Relaxed structures: P21/m Ta2Se3(10-1) on Fm-3m MgS(100)

3 cells of Ta2Se3(10-1) on 8 of MgS(100), with [010] along [001]; the film is strained by +4.5% and +1.1% in the plane and −1.9% along its normal. The learned potential PET-MAD placed the film on the substrate, for up to three pairs of terminations. DFT then relaxed up to 6 Å on each side of the interface, with the rest of the substrate held and the rest of the film rigid, and the same atoms of each slab alone.

The interface (56 Mg, 56 S, 36 Se and 24 Ta atoms), relaxed in r2SCAN+rVV10:
172
Lattice="7.3259 7.3259 0 -7.3259 7.3259 0 0 0 40.96" pbc="T T F"
S -1.833 5.491 6.517
S 1.83 5.491 6.517
S -5.496 9.154 6.517
S -1.833 9.154 6.517
S 1.83 9.153 6.517
S 5.493 9.153 6.517
S -1.833 12.817 6.517
S 1.83 12.817 6.517
Mg -0.003 3.662 6.701
Mg 3.66 3.662 6.701
Mg -3.666 7.325 6.701
Mg -0.003 7.325 6.701
Mg 3.66 7.325 6.701
Mg 7.323 7.325 6.701
Mg -0.003 10.988 6.701
Mg 3.66 10.988 6.701
Mg -1.832 1.831 9.128
Mg 1.831 1.831 9.128
Mg -5.495 5.494 9.128
Mg -1.832 5.494 9.128
Mg 1.831 5.494 9.128
Mg 5.494 5.494 9.128
Mg -1.832 9.156 9.128
Mg 1.831 9.156 9.128
S -0.001 3.66 9.208
S -3.664 7.323 9.208
S -0.001 7.323 9.208
S 3.662 7.323 9.208
S -3.664 10.986 9.208
S -0.001 10.986 9.208
S 3.662 10.986 9.208
S -0.001 14.649 9.208
Mg 0 0 11.772
S -1.831 1.832 11.772
S 1.831 1.831 11.772
Mg -3.663 3.663 11.772
Mg 0 3.663 11.772
Mg 3.663 3.663 11.772
S -5.494 5.494 11.772
S -1.831 5.494 11.772
S 1.831 5.494 11.772
S 5.494 5.494 11.772
Mg -3.663 7.326 11.772
Mg 0 7.326 11.772
Mg 3.663 7.326 11.772
S -1.832 9.157 11.772
S 1.831 9.157 11.772
Mg 0 10.989 11.772
S 0 0 14.362
Mg -1.832 1.832 14.362
Mg 1.831 1.831 14.362
S -3.663 3.663 14.362
S 0 3.663 14.362
S 3.663 3.663 14.362
Mg -5.494 5.494 14.362
Mg -1.831 5.494 14.362
Mg 1.831 5.494 14.362
Mg 5.494 5.494 14.362
S -3.663 7.326 14.362
S 0 7.326 14.362
S 3.663 7.326 14.362
Mg -1.832 9.157 14.362
Mg 1.831 9.157 14.362
S 0 10.989 14.362
Mg 0 0 16.952
S -1.831 1.832 16.952
S 1.831 1.831 16.952
Mg -3.663 3.663 16.952
Mg 0 3.663 16.952
Mg 3.663 3.663 16.952
S -5.494 5.494 16.952
S -1.831 5.494 16.952
S 1.831 5.494 16.952
S 5.494 5.494 16.952
Mg -3.663 7.326 16.952
Mg 0 7.326 16.952
Mg 3.663 7.326 16.952
S -1.832 9.157 16.952
S 1.831 9.157 16.952
Mg 0 10.989 16.952
S -3.677 3.677 19.53
S 0.013 3.662 19.506
S -3.659 7.344 19.53
S -0.02 7.35 19.532
S 3.664 7.316 19.53
S -3.645 10.973 19.546
S -0.017 10.986 19.532
S 0.007 14.643 19.524
Mg 1.823 1.837 19.588
Mg -5.49 5.496 19.597
Mg -1.831 5.479 19.556
Mg 1.829 5.504 19.577
Mg 5.488 5.505 19.596
Mg -1.833 9.156 19.56
Mg 1.849 9.159 19.571
Mg 5.482 9.163 19.569
Mg -0.012 0.013 22.04
Mg -0.009 3.652 22.033
Mg -3.656 7.336 22.019
Mg -0.01 10.98 22.014
S -1.83 1.831 22.121
Mg 3.652 3.672 22.063
S -1.831 5.477 22.093
S 1.821 5.508 22.145
Mg 0.01 7.335 22.055
Mg 3.673 7.34 22.1
S 1.83 9.179 22.122
Mg 3.656 10.988 22.123
S 1.829 1.839 22.195
S -5.503 5.526 22.245
S -1.821 12.804 22.209
S -1.844 9.146 22.424
Se 4.237 7.63 25.145
Se -1.771 6.369 25.237
Se -0.61 2.658 25.301
Se 3.216 11.184 25.299
Se 0.713 8.703 25.365
Se 1.973 5.136 25.477
Se -4.456 9.002 25.658
Se -1.917 11.472 25.667
Se 0.457 13.843 25.653
Ta -4.331 6.444 26.099
Ta -1.887 8.928 26.083
Ta 0.628 11.302 26.119
Ta -1.805 4.327 26.822
Ta 0.26 6.423 26.85
Ta 2.953 8.916 26.893
Ta 1.076 3.358 27.017
Ta 5.959 8.024 27.037
Ta 3.936 5.993 27.082
Ta -3.764 8.359 28.107
Ta -1.273 10.786 28.129
Ta 1.146 13.191 28.122
Se -3.603 5.797 28.437
Se -1.204 8.212 28.425
Se 2.201 7.18 28.542
Se 4.724 9.732 28.48
Se 1.297 10.622 28.461
Se -0.159 4.751 28.695
Se 0.895 1.217 28.756
Se 3.401 3.685 28.768
Se 5.838 6.111 28.864
Se -3.64 8.25 31.122
Se -1.198 10.692 31.122
Se 1.244 13.134 31.122
Se -2.546 4.711 31.207
Se -0.104 7.153 31.207
Se 2.338 9.595 31.207
Se 0.844 3.768 31.395
Se 3.286 6.21 31.395
Se 5.728 8.652 31.395
Ta 0.994 1.176 31.707
Ta 3.436 3.618 31.707
Ta 5.878 6.06 31.707
Ta -3.93 6.099 32.817
Ta -1.488 8.541 32.817
Ta 0.954 10.983 32.817
Ta -0.884 5.488 32.97
Ta 1.558 7.93 32.97
Ta 4 10.372 32.97
Ta 1.508 3.109 33.715
Ta 3.949 5.551 33.715
Ta 6.391 7.993 33.715
Se -5.727 7.899 34.213
Se -3.285 10.341 34.213
Se -0.843 12.783 34.213
Se -1.09 3.258 34.47
Se 1.352 5.7 34.47
Se 3.794 8.142 34.47
Se -2.266 6.88 34.61
Se 0.176 9.322 34.61
Se 2.618 11.764 34.61

The strained slab of P21/m Ta2Se3(10-1) alone (36 Se and 24 Ta atoms), relaxed in r2SCAN+rVV10:
60
Lattice="7.3259 7.3259 0 -7.3259 7.3259 0 0 0 23.04" pbc="T T F"
Se -1.798 6.43 6.771
Se 4.243 7.712 6.777
Se 0.681 8.796 6.936
Se 3.165 11.279 6.942
Se -0.61 2.686 6.98
Se 1.945 5.254 6.961
Se -4.446 9.082 7.294
Se -1.933 11.504 7.303
Se 0.453 13.892 7.304
Ta -4.332 6.523 7.753
Ta -1.888 8.964 7.752
Ta 0.613 11.346 7.77
Ta -1.831 4.408 8.422
Ta 0.229 6.468 8.419
Ta 2.953 8.997 8.519
Ta 1.132 3.525 8.587
Ta 3.899 6.035 8.694
Ta 5.918 8.053 8.694
Ta -3.785 8.416 9.76
Ta -1.299 10.827 9.775
Ta 1.131 13.258 9.776
Se -3.618 5.849 10.08
Se 2.161 7.243 10.119
Se -1.218 8.251 10.08
Se 4.712 9.797 10.114
Se 1.274 10.683 10.112
Se -0.177 4.814 10.286
Se 0.878 1.269 10.384
Se 3.359 3.754 10.383
Se 5.803 6.153 10.498
Se -3.684 8.31 12.747
Se -1.243 10.752 12.747
Se 1.2 13.194 12.747
Se -2.59 4.771 12.833
Se -0.148 7.213 12.833
Se 2.294 9.655 12.833
Se 0.8 3.828 13.021
Se 3.242 6.27 13.021
Se 5.684 8.711 13.021
Ta 0.95 1.236 13.333
Ta 3.392 3.678 13.333
Ta 5.834 6.12 13.333
Ta -3.974 6.159 14.443
Ta -1.532 8.601 14.443
Ta 0.91 11.043 14.443
Ta -0.928 5.548 14.596
Ta 1.514 7.99 14.596
Ta 3.956 10.432 14.596
Ta 1.463 3.169 15.341
Ta 3.905 5.611 15.341
Ta 6.347 8.053 15.341
Se -5.771 7.958 15.839
Se -3.329 10.4 15.839
Se -0.887 12.842 15.839
Se -1.134 3.317 16.096
Se 1.308 5.759 16.096
Se 3.75 8.201 16.096
Se -2.31 6.94 16.235
Se 0.132 9.382 16.235
Se 2.574 11.824 16.235
